Relaxed crystal structures

MgScAlO4 (C2/m), relaxed in r2SCAN+rVV10:
{"group": "C2/m", "cell": {"a": 16.475, "b": 3.229, "c": 5.637, "beta": 95.81}, "sites": [["Mg", "4i", 0.5741, 0, 0.3577], ["Sc", "4i", 0.2551, 0, 0.254], ["Al", "4i", 0.0702, 0, 0.8649], ["O", "4i", 0.0515, 0, 0.1731], ["O", "4i", 0.5622, 0, 0.7053], ["O", "4i", 0.1829, 0, 0.907], ["O", "4i", 0.693, 0, 0.3898]]}

ZnScGaO4 (C2/m), relaxed in r2SCAN+rVV10:
{"group": "C2/m", "cell": {"a": 17.14, "b": 3.252, "c": 5.645, "beta": 95.32}, "sites": [["Zn", "4i", 0.5814, 0, 0.3578], ["Sc", "4i", 0.2568, 0, 0.253], ["Ga", "4i", 0.0734, 0, 0.8646], ["O", "4i", 0.0502, 0, 0.1828], ["O", "4i", 0.5684, 0, 0.6988], ["O", "4i", 0.1868, 0, 0.9142], ["O", "4i", 0.6961, 0, 0.3877]]}
